Relaxed structures: YMnRuC2

One point defect at a time was put into YMnRuC2: Mn vacancy; Y vacancy; Ru vacancy. The perfect cell has 25 atoms. Its lattice was held, and the atoms relaxed.

A neutral Mn vacancy in YMnRuC2 (I-4m2), 25-atom cell, spin-polarized, relaxed in PBEsol:
{"group": "I-4", "cell": {"a": 8.093, "c": 9.487}, "sites": [["C", "4e", 0, 0, 0.1498], ["C", "8g", 0.1154, 0.7033, 0.3247], ["C", "8g", 0.1157, 0.7464, 0.6327], ["Mn", "8g", 0.0812, 0.1897, 0.2467], ["Ru", "2c", 0, 0.5, 0.25], ["Ru", "8g", 0.093, 0.2379, 0.7489], ["Y", "2b", 0, 0, 0.5], ["Y", "8g", 0.112, 0.7078, 0.0059]]}

A neutral Mn vacancy in YMnRuC2 (I-4m2), 25-atom cell, spin-polarized, relaxed in r2SCAN (doubtful):
{"group": "I-4", "cell": {"a": 7.89, "c": 10.255}, "sites": [["C", "4e", 0, 0, 0.1463], ["C", "8g", 0.1102, 0.7478, 0.6299], ["C", "8g", 0.1221, 0.7006, 0.3326], ["Mn", "8g", 0.0768, 0.1842, 0.2502], ["Ru", "2c", 0, 0.5, 0.25], ["Ru", "8g", 0.0968, 0.2474, 0.7502], ["Y", "2b", 0, 0, 0.5], ["Y", "8g", 0.1153, 0.7098, 0.0033]]}

A neutral Y vacancy in YMnRuC2 (I-4m2), 25-atom cell, spin-polarized, relaxed in PBEsol:
{"group": "I-4", "cell": {"a": 8.093, "c": 9.487}, "sites": [["C", "4e", 0, 0, 0.338], ["C", "8g", 0.1006, 0.6943, 0.1631], ["C", "8g", 0.1029, 0.6992, 0.8353], ["Mn", "2c", 0, 0.5, 0.25], ["Mn", "8g", 0.0993, 0.1995, 0.7486], ["Ru", "2d", 0, 0.5, 0.75], ["Ru", "8g", 0.0978, 0.1988, 0.2497], ["Y", "8g", 0.1181, 0.6951, 0.4999]]}

A neutral Y vacancy in YMnRuC2 (I-4m2), 25-atom cell, spin-polarized, relaxed in r2SCAN (doubtful):
{"group": "I-4", "cell": {"a": 7.89, "c": 10.255}, "sites": [["C", "4e", 0, 0, 0.3614], ["C", "8g", 0.0928, 0.7109, 0.8411], ["C", "8g", 0.0932, 0.7115, 0.1537], ["Mn", "2c", 0, 0.5, 0.25], ["Mn", "8g", 0.1007, 0.1992, 0.7314], ["Ru", "2d", 0, 0.5, 0.75], ["Ru", "8g", 0.0979, 0.1989, 0.2707], ["Y", "8g", 0.1586, 0.3063, 0.0017]]}

A neutral Ru vacancy in YMnRuC2 (I-4m2), 25-atom cell, spin-polarized, relaxed in PBEsol:
{"group": "I-4", "cell": {"a": 8.093, "c": 9.487}, "sites": [["C", "4e", 0, 0, 0.3323], ["C", "8g", 0.0936, 0.6885, 0.8205], ["C", "8g", 0.0965, 0.6952, 0.1556], ["Mn", "2c", 0, 0.5, 0.25], ["Mn", "8g", 0.0981, 0.2061, 0.7503], ["Ru", "8g", 0.1016, 0.2009, 0.2472], ["Y", "2a", 0, 0, 0], ["Y", "8g", 0.0857, 0.6887, 0.5126]]}

A neutral Ru vacancy in YMnRuC2 (I-4m2), 25-atom cell, spin-polarized, relaxed in r2SCAN (doubtful):
{"group": "I-4", "cell": {"a": 7.89, "c": 10.255}, "sites": [["C", "4e", 0, 0, 0.3576], ["C", "8g", 0.0974, 0.7078, 0.862], ["C", "8g", 0.1138, 0.6974, 0.1509], ["Mn", "2c", 0, 0.5, 0.25], ["Mn", "8g", 0.0978, 0.2292, 0.7488], ["Ru", "8g", 0.0905, 0.1896, 0.2448], ["Y", "2a", 0, 0, 0], ["Y", "8g", 0.0994, 0.7002, 0.5013]]}
